Relaxed crystal structures

BaSrDyNbO6 (F-43m), relaxed in HSE06:
{"group": "F-43m", "cell": {"a": 8.389}, "sites": [["Ba", "4a", 0, 0, 0], ["Sr", "4b", 0.5, 0.5, 0.5], ["Dy", "4c", 0.25, 0.25, 0.25], ["Nb", "4d", 0.75, 0.75, 0.75], ["O", "24g", 0.5143, 0.25, 0.25]]}

BaSrMgWO6 (F-43m), relaxed in HSE06:
{"group": "F-43m", "cell": {"a": 8.008}, "sites": [["Ba", "4a", 0, 0, 0], ["Sr", "4b", 0.5, 0.5, 0.5], ["Mg", "4c", 0.25, 0.25, 0.25], ["W", "4d", 0.75, 0.75, 0.75], ["O", "24g", 0.511, 0.25, 0.25]]}

BaSrSnO4 (P4/nmm), relaxed in HSE06:
{"group": "P4/nmm", "origin": 2, "cell": {"a": 4.105, "c": 12.925}, "sites": [["Ba", "2c", 0.25, 0.25, 0.8929], ["Sr", "2c", 0.25, 0.25, 0.6011], ["Sn", "2c", 0.25, 0.25, 0.2587], ["O", "2c", 0.25, 0.25, 0.0983], ["O", "2c", 0.25, 0.25, 0.4164], ["O", "4f", 0.75, 0.25, 0.2596]]}

BaSrScNbO6 (F-43m), relaxed in HSE06:
{"group": "F-43m", "cell": {"a": 8.147}, "sites": [["Ba", "4a", 0, 0, 0], ["Sr", "4b", 0.5, 0.5, 0.5], ["Sc", "4c", 0.25, 0.25, 0.25], ["Nb", "4d", 0.75, 0.75, 0.75], ["O", "24g", 0.507, 0.25, 0.25]]}

BaSrScNbO6 (I-4), relaxed in HSE06:
{"group": "I-4", "cell": {"a": 5.739, "c": 8.178}, "sites": [["Sc", "2a", 0, 0, 0], ["Nb", "2b", 0, 0, 0.5], ["Ba", "2c", 0, 0.5, 0.25], ["Sr", "2d", 0, 0.5, 0.75], ["O", "4e", 0, 0, 0.2572], ["O", "8g", 0.2859, 0.229, 0.0075]]}

BaSrZrTiO6 (F-43m), relaxed in HSE06:
{"group": "F-43m", "cell": {"a": 8.096}, "sites": [["Ba", "4a", 0, 0, 0], ["Sr", "4b", 0.5, 0.5, 0.5], ["Zr", "4c", 0.25, 0.25, 0.25], ["Ti", "4d", 0.75, 0.75, 0.75], ["O", "24g", 0.5074, 0.25, 0.25]]}

BaSrScSbO6 (I-4), relaxed in HSE06:
{"group": "I-4", "cell": {"a": 5.737, "c": 8.149}, "sites": [["Sc", "2a", 0, 0, 0], ["Sb", "2b", 0, 0, 0.5], ["Ba", "2c", 0, 0.5, 0.25], ["Sr", "2d", 0, 0.5, 0.75], ["O", "4e", 0, 0, 0.2569], ["O", "8g", 0.2792, 0.2349, 0.0053]]}

BaSrScNbO6 (P42/m), relaxed in HSE06:
{"group": "P4_2/m", "cell": {"a": 5.75, "c": 8.157}, "sites": [["Ba", "2e", 0, 0, 0.25], ["Sr", "2f", 0.5, 0.5, 0.25], ["Sc", "2c", 0, 0.5, 0], ["Nb", "2d", 0, 0.5, 0.5], ["O", "4i", 0, 0.5, 0.2571], ["O", "4j", 0.2817, 0.7325, 0], ["O", "4j", 0.7608, 0.7754, 0]]}

BaSrZrTiO6 (P4/nmm), relaxed in HSE06:
{"group": "P4/nmm", "origin": 2, "cell": {"a": 5.723, "c": 8.093}, "sites": [["Ba", "2a", 0.75, 0.25, 0], ["Sr", "2b", 0.75, 0.25, 0.5], ["Zr", "2c", 0.25, 0.25, 0.2526], ["Ti", "2c", 0.25, 0.25, 0.7445], ["O", "2c", 0.25, 0.25, 0.9923], ["O", "2c", 0.25, 0.25, 0.507], ["O", "8j", 0.5074, 0.5074, 0.2572]]}

BaSrScNbO6 (R3), relaxed in HSE06:
{"group": "R3", "cell": {"a": 5.758, "c": 14.08}, "sites": [["Sc", "3a", 0, 0, 0], ["Nb", "3a", 0, 0, 0.4998], ["Ba", "3a", 0, 0, 0.2498], ["Sr", "3a", 0, 0, 0.7499], ["O", "9b", 0.5184, 0.9902, 0.2473], ["O", "9b", 0.466, 0.0103, 0.752]]}

BaSrScTaO6 (I-4), relaxed in HSE06:
{"group": "I-4", "cell": {"a": 5.746, "c": 8.184}, "sites": [["Sc", "2a", 0, 0, 0], ["Ta", "2b", 0, 0, 0.5], ["Ba", "2c", 0, 0.5, 0.25], ["Sr", "2d", 0, 0.5, 0.75], ["O", "4e", 0, 0, 0.257], ["O", "8g", 0.285, 0.2293, 0.0072]]}
